Relaxed crystal structures

ZrMo3N (P4/mmm), relaxed in r2SCAN:
{"group": "P4/mmm", "cell": {"a": 3.233, "c": 7.005}, "sites": [["N", "1a", 0, 0, 0], ["Zr", "1c", 0.5, 0.5, 0], ["Mo", "2g", 0, 0, 0.292], ["Mo", "1d", 0.5, 0.5, 0.5]]}

ZrIr4Zn (P4/mmm), relaxed in r2SCAN:
{"group": "P4/mmm", "cell": {"a": 3.987, "c": 11.229}, "sites": [["Zn", "1a", 0, 0, 0], ["Zn", "1c", 0.5, 0.5, 0], ["Ir", "4i", 0, 0.5, 0.1537], ["Zr", "2g", 0, 0, 0.3249], ["Ir", "2h", 0.5, 0.5, 0.3252], ["Ir", "2e", 0, 0.5, 0.5]]}

ZrRh4Ir (P4/mmm), relaxed in r2SCAN:
{"group": "P4/mmm", "cell": {"a": 3.875, "c": 11.822}, "sites": [["Ir", "1a", 0, 0, 0], ["Ir", "1c", 0.5, 0.5, 0], ["Rh", "4i", 0, 0.5, 0.1575], ["Zr", "2g", 0, 0, 0.3358], ["Rh", "2h", 0.5, 0.5, 0.33], ["Rh", "2e", 0, 0.5, 0.5]]}

Zr3Mo5N3 (P4/mmm), relaxed in r2SCAN:
{"group": "P4/mmm", "cell": {"a": 3.196, "c": 14.882}, "sites": [["Zr", "1a", 0, 0, 0], ["N", "1c", 0.5, 0.5, 0], ["N", "2g", 0, 0, 0.1481], ["Zr", "2h", 0.5, 0.5, 0.1636], ["Mo", "2g", 0, 0, 0.2941], ["Mo", "2h", 0.5, 0.5, 0.3929], ["Mo", "1b", 0, 0, 0.5]]}

ZrMoN (P4/mmm), relaxed in r2SCAN:
{"group": "P4/mmm", "cell": {"a": 3.21, "c": 11.711}, "sites": [["Zr", "1a", 0, 0, 0], ["N", "1c", 0.5, 0.5, 0], ["N", "2g", 0, 0, 0.1878], ["Zr", "2h", 0.5, 0.5, 0.2074], ["Mo", "2g", 0, 0, 0.3724], ["Mo", "1d", 0.5, 0.5, 0.5]]}

Zr2Mo6N3 (Pmma), relaxed in r2SCAN:
{"group": "Pmma", "cell": {"a": 4.485, "b": 14.689, "c": 4.496}, "sites": [["Zr", "4k", 0.25, 0.1561, 0.2477], ["Mo", "2e", 0.25, 0, 0.7258], ["Mo", "2f", 0.25, 0.5, 0.7498], ["Mo", "4k", 0.25, 0.2908, 0.7478], ["Mo", "4k", 0.25, 0.3916, 0.2495], ["N", "2e", 0.25, 0, 0.2264], ["N", "4k", 0.25, 0.1446, 0.748]]}

Zr2TiMo5N3 (P4/mmm), relaxed in r2SCAN:
{"group": "P4/mmm", "cell": {"a": 3.164, "c": 14.657}, "sites": [["Ti", "1a", 0, 0, 0], ["N", "1c", 0.5, 0.5, 0], ["N", "2g", 0, 0, 0.14], ["Zr", "2h", 0.5, 0.5, 0.155], ["Mo", "2g", 0, 0, 0.2896], ["Mo", "2h", 0.5, 0.5, 0.3908], ["Mo", "1b", 0, 0, 0.5]]}

Zr2TiMo4CrN3 (P4/mmm), relaxed in r2SCAN:
{"group": "P4/mmm", "cell": {"a": 3.153, "c": 14.517}, "sites": [["Ti", "1a", 0, 0, 0], ["N", "1c", 0.5, 0.5, 0], ["N", "2g", 0, 0, 0.1414], ["Zr", "2h", 0.5, 0.5, 0.157], ["Mo", "2g", 0, 0, 0.2937], ["Mo", "2h", 0.5, 0.5, 0.3923], ["Cr", "1b", 0, 0, 0.5]]}

Zr2TiMo4CrN3 (P4/mmm), relaxed in PBEsol:
{"group": "P4/mmm", "cell": {"a": 3.122, "c": 14.372}, "sites": [["Ti", "1a", 0, 0, 0], ["N", "1c", 0.5, 0.5, 0], ["N", "2g", 0, 0, 0.1431], ["Zr", "2h", 0.5, 0.5, 0.1562], ["Mo", "2g", 0, 0, 0.2938], ["Mo", "2h", 0.5, 0.5, 0.3961], ["Cr", "1b", 0, 0, 0.5]]}

Zr2TiVMo4N3 (P4/mmm), relaxed in r2SCAN:
{"group": "P4/mmm", "cell": {"a": 3.152, "c": 14.545}, "sites": [["Ti", "1a", 0, 0, 0], ["N", "1c", 0.5, 0.5, 0], ["N", "2g", 0, 0, 0.1413], ["Zr", "2h", 0.5, 0.5, 0.1566], ["Mo", "2g", 0, 0, 0.2931], ["Mo", "2h", 0.5, 0.5, 0.3931], ["V", "1b", 0, 0, 0.5]]}

Zr2VMo5N3 (P4/mmm), relaxed in r2SCAN:
{"group": "P4/mmm", "cell": {"a": 3.171, "c": 14.556}, "sites": [["V", "1a", 0, 0, 0], ["N", "1c", 0.5, 0.5, 0], ["N", "2g", 0, 0, 0.1398], ["Zr", "2h", 0.5, 0.5, 0.1516], ["Mo", "2g", 0, 0, 0.289], ["Mo", "2h", 0.5, 0.5, 0.3902], ["Mo", "1b", 0, 0, 0.5]]}

ZrRh4Ir (F-43m), relaxed in r2SCAN:
{"group": "F-43m", "cell": {"a": 7.172}, "sites": [["Zr", "4a", 0, 0, 0], ["Ir", "4c", 0.25, 0.25, 0.25], ["Rh", "16e", 0.6238, 0.6238, 0.6238]]}

ZrRh4Ir (Cmmm), relaxed in r2SCAN:
{"group": "Cmmm", "cell": {"a": 3.899, "b": 11.713, "c": 3.894}, "sites": [["Zr", "2a", 0, 0, 0], ["Ir", "2c", 0.5, 0, 0.5], ["Rh", "4i", 0, 0.3325, 0], ["Rh", "4j", 0, 0.1709, 0.5]]}
